Relaxed point defects in CdBeSe2 (Pna21)

Each is one defect in a periodic cell, named by the atoms that it adds and removes. Nearby atoms may have rearranged, and its site needn't be the most stable one. Unless it was free, the lattice is the bulk crystal's, which may come from another functional.

One interstitial H atom (Be16Cd16HSe32, charge -1), loosely relaxed in r2SCAN:
65
Lattice="-6.7848 -8.0323 6.5254 6.7848 -8.0323 6.5254 -6.7848 8.0323 6.5254" pbc="T T T"
H -1.309 1.006 2.303
Cd -0.643 -0.765 3.197
Se -2.711 2.789 3.913
Se 0.305 -3.125 4.267
Se -3.066 -0.768 4.334
Cd -6.189 -7.057 6.5
Cd 0.606 -7.022 6.518
Cd 4.013 -5.027 6.534
Be 0.493 -2.965 6.51
Cd -6.169 0.991 6.548
Cd -2.731 3.056 6.535
Be -6.268 5.014 6.508
Cd -2.787 -4.983 6.556
Be -6.266 -2.969 6.558
Be -2.904 -0.991 6.56
Se -4.12 -2.773 7.204
Se -0.736 -1.193 7.174
Se -7.119 -4.799 7.494
Se -0.343 -4.766 7.543
Se -3.758 -7.229 7.576
Se 2.993 -7.246 7.567
Se -3.735 0.819 7.571
Se -7.131 3.241 7.554
Be -7.592 -5.867 9.408
Cd -4.043 -11.021 9.809
Cd 2.816 -11.036 9.803
Cd -0.584 -9.025 9.801
Be -3.815 -7.001 9.828
Be 2.851 -7.002 9.833
Be -0.471 -4.993 9.787
Cd -0.612 -0.986 9.812
Be -3.868 1.052 9.811
Be -7.26 3.068 9.807
Cd -4.108 -3.012 9.865
Cd -7.315 -0.984 9.872
Se 0.703 -6.798 10.432
Se -2.614 -5.186 10.406
Se -6.027 1.289 10.417
Se -9.42 2.818 10.437
Se -2.648 2.839 10.414
Se -5.884 -6.77 10.557
Se 0.393 -11.247 10.842
Se -2.987 -8.812 10.839
Se 0.413 -3.221 10.793
Se -3.032 -0.754 10.824
Se -9.797 -0.75 10.832
Se -6.473 -3.205 10.88
Cd -2.776 -4.978 13.039
Be -6.261 -2.913 13.035
Be -2.868 -9.035 13.078
Be -9.684 -0.985 13.075
Be -2.879 -0.99 13.066
Cd -6.16 -7.003 13.151
Se -0.71 -1.261 13.619
Se -4.119 -10.815 13.661
Se -0.719 -9.241 13.73
Se -10.902 -2.782 13.684
Se -4.104 -2.768 13.701
Se -7.531 -1.176 13.708
Se -3.701 -7.227 14.099
Se -7.113 -4.736 14.111
Cd -3.937 -11.026 16.3
Be -3.855 -6.997 16.334
Be -7.264 -4.997 16.337
Se -6.03 -6.797 16.919

One interstitial H atom (Be40Cd40HSe80, atomic moments summing to 0.6 μB), relaxed in r2SCAN:
161
Lattice="0 16.0645 0 6.7848 8.0323 -13.0508 -13.5695 8.0323 -6.5254" pbc="T T T"
Se -7.197 19.36 -18.634
Se -7.142 27.332 -18.535
Be -3.824 17.076 -16.41
Be -7.307 19.119 -16.411
Cd -3.993 13.045 -16.313
Cd -7.44 14.99 -16.349
Cd -0.631 15.085 -16.295
Be -0.493 19.073 -16.293
Cd -4.006 21.07 -16.316
Cd -7.376 23.088 -16.302
Cd -0.605 23.114 -16.303
Be -3.883 25.106 -16.29
Be -7.273 27.098 -16.291
Be -0.493 27.106 -16.291
Se -6.059 17.266 -16.179
Se 0.73 17.285 -15.68
Se -2.664 18.859 -15.694
Se -6.047 25.309 -15.687
Se 0.735 25.321 -15.678
Se -2.66 26.898 -15.679
Se -6.416 12.826 -15.26
Se 0.351 12.843 -15.277
Se -3.07 15.301 -15.276
Se -6.425 20.83 -15.277
Se 0.354 20.871 -15.272
Se -3.036 23.304 -15.275
H -6.102 17.237 -14.443
Cd 3.939 11.07 -13.08
Cd -9.56 19.084 -13.059
Cd -2.807 19.09 -13.054
Be 3.871 23.084 -13.051
Cd -6.174 25.074 -13.052
Cd -2.793 11.069 -13.042
Be -6.301 13.042 -13.009
Be 0.484 13.058 -13.035
Be -9.7 15.046 -13.013
Be -2.906 15.062 -13.023
Be 3.877 15.066 -13.033
Cd 0.597 17.052 -13.042
Cd 3.999 19.099 -13.044
Be -6.3 21.091 -13.021
Be 0.485 21.086 -13.028
Be -9.692 23.087 -13.037
Be -2.905 23.086 -13.032
Cd 0.598 25.077 -13.04
Cd -9.571 27.127 -13.038
Cd -6.21 17.011 -12.618
Se 6.034 22.864 -12.464
Se -4.136 13.277 -12.413
Se 2.641 13.284 -12.416
Se -0.741 14.839 -12.426
Se 6.043 14.872 -12.421
Se -4.137 21.302 -12.417
Se 2.649 21.304 -12.417
Se -7.524 22.885 -12.431
Se -0.742 22.873 -12.417
Se -7.576 14.76 -12.34
Se 3.033 8.82 -12.019
Se -7.139 11.234 -12.012
Se -0.361 11.258 -12.016
Se -10.534 16.857 -12.006
Se 3.025 16.862 -12.014
Se -0.374 19.292 -12.015
Se -10.54 24.885 -12.015
Se -3.748 24.886 -12.014
Se -3.665 16.853 -11.937
Se -7.195 19.372 -11.93
Be -3.881 9.04 -9.771
Be 2.905 9.04 -9.777
Be -7.267 11.032 -9.77
Be -0.488 11.041 -9.772
Cd -10.778 13.037 -9.8
Cd -3.987 13.042 -9.778
Cd 2.785 13.03 -9.78
Cd -0.605 15.083 -9.79
Be -10.668 17.077 -9.762
Be 2.905 17.074 -9.769
Be -0.487 19.072 -9.769
Cd -10.78 21.05 -9.804
Cd -3.997 21.06 -9.779
Cd 2.784 21.064 -9.779
Cd -7.374 23.103 -9.797
Cd -0.604 23.11 -9.781
Be -10.669 25.103 -9.768
Cd -7.402 15.059 -9.713
Be -3.842 17.077 -9.719
Be -7.29 19.105 -9.716
Se -6.043 9.247 -9.153
Se 0.743 9.253 -9.16
Se -9.434 10.833 -9.179
Se -2.653 10.827 -9.159
Se 4.141 10.823 -9.172
Se -6.042 17.289 -9.153
Se 0.74 17.285 -9.156
Se 4.132 18.86 -9.152
Se -9.447 18.857 -9.124
Se -2.642 18.872 -9.124
Se -3.033 7.241 -8.754
Se 0.356 12.841 -8.753
Se 3.759 15.272 -8.758
Se 0.359 20.87 -8.752
Se -9.805 23.29 -8.782
Se 3.752 7.245 -8.739
Se -6.409 12.821 -8.736
Se -9.836 15.274 -8.737
Se -3.019 15.268 -8.722
Se -6.411 20.883 -8.718
Cd -9.545 11.111 -6.556
Be -9.653 23.068 -6.551
Be 0.481 5.02 -6.508
Be -2.904 7.028 -6.509
Cd -12.953 9.033 -6.461
Cd -6.183 9.01 -6.518
Cd 0.607 9.013 -6.523
Cd -2.789 11.066 -6.523
Be -13.091 13.106 -6.549
Be -6.287 13.055 -6.495
Be 0.49 13.057 -6.508
Be -9.695 15.06 -6.496
Be -2.894 15.051 -6.488
Cd -6.183 17.045 -6.512
Cd 0.601 17.043 -6.52
Cd -12.963 17.067 -6.522
Cd -9.578 19.106 -6.495
Cd -2.783 19.102 -6.493
Be -13.08 21.086 -6.524
Be -6.281 21.091 -6.485
Se 2.64 5.231 -5.903
Se -7.51 6.8 -5.882
Se -0.742 6.812 -5.904
Se -10.929 13.277 -5.899
Se -4.127 13.271 -5.885
Se 2.657 13.261 -5.91
Se -7.527 14.84 -5.891
Se -0.734 14.841 -5.878
Se -10.917 21.32 -5.896
Se -4.123 21.309 -5.884
Se -10.452 8.829 -5.582
Se -3.753 8.825 -5.489
Se -7.135 11.259 -5.484
Se -0.359 11.255 -5.496
Se -10.538 16.859 -5.48
Se -3.757 16.853 -5.489
Se -7.141 19.289 -5.483
Se -0.352 19.284 -5.483
Cd -4.003 5.006 -3.252
Cd -0.613 7.061 -3.272
Be -0.491 11.042 -3.252
Cd -4 13.026 -3.253
Be -0.483 3.005 -3.238
Be -3.888 9.041 -3.244
Cd -0.594 15.097 -3.238
Be -3.889 17.072 -3.25
Se -2.659 2.794 -2.651
Se 0.737 9.259 -2.634
Se -2.653 10.823 -2.629
Se 0.747 17.293 -2.599
Se 0.362 4.826 -2.253
Se -3.035 7.245 -2.226
Se 0.364 12.836 -2.239
Se -3.039 15.274 -2.238
